Relaxed structures from a DFT study of the step O-Hf(C5H5)(NMe2)2* → O-HfH(C5H5)(NMe2)* + MeN=CH2 (earlier: HfCp(NMe2)3 binds at O-H and loses NMe2 as HNMe2) on α-cristobalite SiO2(101) with 4.9 single silanols per nm²

They can include metastable forms, forms that only their symmetry keeps from distorting, and reference structures, such as a clean host or a free molecule. Many lattices were held, and may come from another functional. Learned potentials proposed many of the starting structures, and made any amorphous part.

A slab (7 C, 27 H, 1 Hf, 1 N, 64 O and 32 Si atoms), relaxed in r2SCAN+rVV10 with the first 40 atoms held:
132
Lattice="12.8567 0 0 -2.0524 12.6918 0 0 0 23" pbc="T T F"
H 7.08 2.814 4.75
H 3.353 5.987 4.75
H -0.375 9.16 4.75
H 8.755 12.333 4.75
H 1.73 0.184 5.224
H 10.859 3.357 5.224
H 7.132 6.53 5.224
H 3.405 9.703 5.224
O 5.86 1.102 6.082
Si 6.589 2.542 6.105
O 2.133 4.275 6.082
Si 2.862 5.715 6.105
O 11.262 7.448 6.082
Si -0.866 8.888 6.105
O 7.535 10.621 6.082
Si 8.264 12.061 6.105
O 9.266 0.518 6.524
O 5.539 3.691 6.524
O 1.812 6.864 6.524
O 10.942 10.037 6.524
Si 2.254 0.294 6.593
O 0 2.816 6.648
Si 11.383 3.467 6.593
O 9.129 5.989 6.648
Si 7.656 6.64 6.593
O 5.402 9.162 6.648
Si 3.929 9.813 6.593
O 1.675 12.335 6.648
O 2.383 1.84 7.04
O 11.512 5.013 7.04
O 7.785 8.186 7.04
O 4.058 11.358 7.04
Si 5.232 0.017 7.095
Si 1.505 3.19 7.095
Si 10.634 6.363 7.095
Si 6.907 9.536 7.095
O 7.806 2.577 7.164
O 4.078 5.75 7.164
O 0.351 8.923 7.164
O 9.48 12.096 7.164
Si 9.105 1.72 7.602
O 10.411 2.672 7.617
Si 5.382 4.896 7.6
O 6.683 5.851 7.614
Si 1.65 8.065 7.606
O 2.954 9.02 7.616
Si 10.776 11.239 7.595
O -0.773 12.19 7.62
O 5.216 0.605 8.607
O 1.532 3.804 8.587
O 10.683 7.016 8.567
O 6.962 10.182 8.568
O 8.897 1.156 9.1
O 5.215 4.333 9.103
O 1.455 7.494 9.107
O 10.529 10.658 9.079
O 9.29 5.28 9.946
O 5.453 8.526 9.931
O 0.134 2.116 10.049
Si 0.903 3.543 10.047
Si 10.024 6.722 10.002
Si 6.27 9.923 9.994
Si 4.614 0.399 10.097
O 1.736 11.698 10.153
O 8.957 7.884 10.345
O 5.273 11.143 10.321
O -0.138 4.737 10.379
O 3.639 1.638 10.46
Si 9.424 1.332 10.622
Si 5.722 4.573 10.623
Si 1.942 7.685 10.642
Si 11.049 10.799 10.599
O -0.343 10.147 10.746
O 10.893 0.689 10.784
O 7.19 3.947 10.862
O 3.422 7.073 10.853
O 9.559 2.89 11.036
O 5.845 6.145 10.986
Si 12.426 1.05 11.135
Si 8.744 4.281 11.108
O 11.182 6.759 11.133
Si 4.959 7.491 11.083
O 2.047 9.24 11.063
O 7.417 9.883 11.136
O -1.666 12.346 11.061
O 5.815 0.4 11.184
O 2.067 3.595 11.164
Si 1.158 10.588 11.186
Si -0.364 5.882 11.501
Si 8.732 9.013 11.484
Si 5.091 12.228 11.514
O 8.395 0.557 11.594
Si 3.428 2.807 11.571
O 4.674 3.833 11.592
O 0.912 6.871 11.594
O 10.006 10.008 11.557
O 5.153 8.214 12.538
O -0.255 1.712 12.612
O 8.971 5.011 12.553
O 1.183 11.143 12.693
H 9.878 4.967 12.893
O -0.733 5.185 12.931
H 6.054 8.196 12.89
O 8.422 8.289 12.912
H 4.879 10.491 12.874
O 4.946 11.453 12.931
H 8.678 7.36 12.984
O 3.33 2.249 13.08
H -0.325 4.331 13.116
H 0.282 1.21 13.252
H 2.583 1.688 13.362
H -1.266 10.634 13.387
H 1.648 0.531 14.106
H -1.382 9.023 14.101
H 5.327 0.801 14.218
C -1.475 10.097 14.321
Hf 0.738 11.766 14.502
H 10.334 10.313 14.567
C 4.837 0.313 15.049
H 3.687 10.977 15.025
N -0.571 10.532 15.38
C 2.987 11.671 15.468
H 3.442 1.885 15.783
C 3.825 0.879 15.867
C 2.105 11.412 16.549
H -0.778 8.814 16.586
C -0.888 9.907 16.642
C 1.362 12.588 16.799
H 10.929 10.116 16.929
H 2.019 10.473 17.078
H -0.237 10.279 17.433
H 2.638 0.013 17.544

A slab (7 C, 27 H, 1 Hf, 1 N, 64 O and 32 Si atoms), relaxed in rev-vdW-DF2 with the first 40 atoms held:
132
Lattice="12.8567 0 0 -2.0524 12.6918 0 0 0 23" pbc="T T F"
H 7.08 2.814 4.75
H 3.353 5.987 4.75
H -0.375 9.16 4.75
H 8.755 12.333 4.75
H 1.73 0.184 5.224
H 10.859 3.357 5.224
H 7.132 6.53 5.224
H 3.405 9.703 5.224
O 5.86 1.102 6.082
Si 6.589 2.542 6.105
O 2.133 4.275 6.082
Si 2.862 5.715 6.105
O 11.262 7.448 6.082
Si -0.866 8.888 6.105
O 7.535 10.621 6.082
Si 8.264 12.061 6.105
O 9.266 0.518 6.524
O 5.539 3.691 6.524
O 1.812 6.864 6.524
O 10.942 10.037 6.524
Si 2.254 0.294 6.593
O 0 2.816 6.648
Si 11.383 3.467 6.593
O 9.129 5.989 6.648
Si 7.656 6.64 6.593
O 5.402 9.162 6.648
Si 3.929 9.813 6.593
O 1.675 12.335 6.648
O 2.383 1.84 7.04
O 11.512 5.013 7.04
O 7.785 8.186 7.04
O 4.058 11.358 7.04
Si 5.232 0.017 7.095
Si 1.505 3.19 7.095
Si 10.634 6.363 7.095
Si 6.907 9.536 7.095
O 7.806 2.577 7.164
O 4.078 5.75 7.164
O 0.351 8.923 7.164
O 9.48 12.096 7.164
Si 9.106 1.715 7.624
O 10.42 2.673 7.648
Si 5.383 4.891 7.621
O 6.692 5.852 7.646
Si 1.651 8.061 7.629
O 2.963 9.021 7.647
Si 10.777 11.234 7.617
O -0.764 12.19 7.652
O 5.214 0.613 8.621
O 1.537 3.811 8.6
O 10.687 7.025 8.579
O 6.967 10.193 8.578
O 8.881 1.142 9.13
O 5.201 4.315 9.131
O 1.444 7.48 9.139
O 10.514 10.639 9.107
O 9.289 5.266 9.964
Si 10.013 6.727 10.019
O 5.449 8.516 9.95
Si 6.261 9.932 10.009
Si 4.602 0.405 10.121
O 0.132 2.103 10.07
Si 0.894 3.547 10.067
O 1.729 11.687 10.181
O 5.241 11.153 10.325
O -0.171 4.742 10.387
O 8.922 7.887 10.351
O 3.605 1.644 10.481
Si 11.055 10.774 10.634
Si 9.43 1.31 10.66
Si 5.731 4.553 10.659
Si 1.951 7.664 10.683
O 10.901 0.633 10.804
O -0.335 10.091 10.771
O 7.199 3.891 10.889
O 3.434 7.022 10.885
O 5.893 6.135 11.024
O 9.603 2.875 11.083
Si 8.755 4.262 11.146
Si 4.974 7.475 11.121
O 2.088 9.226 11.117
O -1.626 12.327 11.104
O 5.8 0.425 11.23
Si 12.435 1.029 11.172
O 2.049 3.623 11.21
O 11.167 6.787 11.172
O 7.405 9.916 11.172
Si 1.164 10.569 11.231
Si -0.384 5.879 11.539
Si 8.711 9.008 11.519
Si 3.411 2.809 11.619
O 10.008 9.99 11.615
Si 5.072 12.221 11.554
O 8.397 0.545 11.654
O 4.675 3.833 11.65
O 0.913 6.857 11.654
O 8.969 5.009 12.601
O 5.163 8.209 12.588
O -0.263 1.701 12.661
O 1.165 11.127 12.751
H 9.886 4.961 12.947
H 6.075 8.176 12.944
O 8.367 8.262 12.945
H 4.88 10.442 12.896
O -0.779 5.162 12.969
H 8.632 7.322 13.009
O 4.911 11.417 12.967
O 3.314 2.243 13.138
H -0.368 4.296 13.151
H 0.27 1.191 13.314
H 2.566 1.665 13.42
H -1.295 10.569 13.465
H 1.646 0.516 14.186
H -1.413 8.965 14.228
H 5.314 0.826 14.321
C -1.499 10.053 14.42
Hf 0.742 11.74 14.578
H 10.306 10.282 14.678
C 4.825 0.316 15.149
H 3.709 10.984 15.1
N -0.579 10.507 15.465
C 2.993 11.666 15.554
H 3.403 1.871 15.906
C 3.801 0.86 15.976
C 2.109 11.38 16.633
H -0.798 8.796 16.694
C -0.89 9.9 16.742
C 1.347 12.549 16.898
H 10.924 10.128 17.041
H 2.036 10.428 17.157
H -0.221 10.269 17.531
H 0.565 12.649 17.649

A slab (7 C, 27 H, 1 Hf, 1 N, 64 O and 32 Si atoms), relaxed in PBEsol with the first 40 atoms held:
132
Lattice="12.8567 0 0 -2.0524 12.6918 0 0 0 23" pbc="T T F"
H 7.08 2.814 4.75
H 3.353 5.987 4.75
H -0.375 9.16 4.75
H 8.755 12.333 4.75
H 1.73 0.184 5.224
H 10.859 3.357 5.224
H 7.132 6.53 5.224
H 3.405 9.703 5.224
O 5.86 1.102 6.082
Si 6.589 2.542 6.105
O 2.133 4.275 6.082
Si 2.862 5.715 6.105
O 11.262 7.448 6.082
Si -0.866 8.888 6.105
O 7.535 10.621 6.082
Si 8.264 12.061 6.105
O 9.266 0.518 6.524
O 5.539 3.691 6.524
O 1.812 6.864 6.524
O 10.942 10.037 6.524
Si 2.254 0.294 6.593
O 0 2.816 6.648
Si 11.383 3.467 6.593
O 9.129 5.989 6.648
Si 7.656 6.64 6.593
O 5.402 9.162 6.648
Si 3.929 9.813 6.593
O 1.675 12.335 6.648
O 2.383 1.84 7.04
O 11.512 5.013 7.04
O 7.785 8.186 7.04
O 4.058 11.358 7.04
Si 5.232 0.017 7.095
Si 1.505 3.19 7.095
Si 10.634 6.363 7.095
Si 6.907 9.536 7.095
O 7.806 2.577 7.164
O 4.078 5.75 7.164
O 0.351 8.923 7.164
O 9.48 12.096 7.164
Si 9.108 1.718 7.62
O 10.418 2.673 7.636
Si 5.385 4.895 7.615
O 6.69 5.854 7.634
Si 1.653 8.064 7.626
O 2.961 9.022 7.634
Si 10.777 11.237 7.613
O -0.766 12.189 7.64
O 5.205 0.586 8.628
O 1.532 3.795 8.602
O 10.691 7.02 8.574
O 6.97 10.184 8.576
O 8.896 1.174 9.135
O 5.222 4.341 9.132
O 1.466 7.513 9.147
O 10.511 10.669 9.111
O 5.415 8.546 9.943
O 9.283 5.273 9.954
Si 10.017 6.724 10.009
Si 6.259 9.936 10.003
Si 4.606 0.401 10.133
O 0.135 2.099 10.09
Si 0.899 3.535 10.07
O 1.704 11.707 10.222
O 8.936 7.89 10.331
O 5.27 11.177 10.311
O -0.16 4.732 10.386
O 3.644 1.663 10.487
Si 11.022 10.794 10.646
Si 9.411 1.349 10.673
Si 5.718 4.602 10.663
Si 1.929 7.699 10.703
O -0.368 10.128 10.789
O 10.881 0.694 10.851
O 7.185 3.968 10.94
O 5.855 6.18 11.025
O 3.415 7.093 10.951
O 9.557 2.907 11.113
Si 4.96 7.529 11.138
O -1.68 12.337 11.143
O 5.803 0.404 11.237
Si 12.419 1.057 11.209
O 2.056 3.615 11.204
Si 8.747 4.311 11.163
O 11.171 6.78 11.154
O 2.025 9.252 11.161
O 7.4 9.898 11.163
Si 1.119 10.6 11.266
Si -0.387 5.871 11.524
Si 8.703 8.992 11.504
Si 3.425 2.826 11.615
O 4.663 3.874 11.642
O 0.899 6.856 11.646
O 9.985 9.987 11.615
Si 5.084 12.22 11.552
O 8.382 0.569 11.653
O 9.011 5.086 12.592
O 5.219 8.274 12.584
O -0.258 1.729 12.689
O 1.098 11.163 12.781
H 9.951 5.057 12.886
O -0.806 5.155 12.945
H 8.598 7.273 12.94
H 6.154 8.228 12.887
O 8.345 8.222 12.909
H 4.96 10.42 12.865
O 4.939 11.397 12.952
O 3.337 2.276 13.135
H -0.439 4.262 13.098
H 0.357 1.259 13.308
H 2.578 1.715 13.441
H -1.404 10.883 13.51
H 1.644 0.674 14.156
H 11.216 9.276 14.247
H 5.209 0.999 14.347
C -1.632 10.362 14.466
Hf 0.688 11.859 14.572
H 10.197 10.673 14.74
H 3.656 11.139 15
C 4.741 0.444 15.161
N -0.671 10.719 15.497
C 2.934 11.785 15.503
C 3.717 0.938 16.015
H 3.302 1.945 15.989
C 2.061 11.44 16.573
H -1.001 9.001 16.682
C -0.987 10.109 16.761
C 1.289 12.585 16.896
H 10.864 10.42 17.112
H 2.002 10.463 17.056
H -0.253 10.39 17.531
H 0.51 12.64 17.658
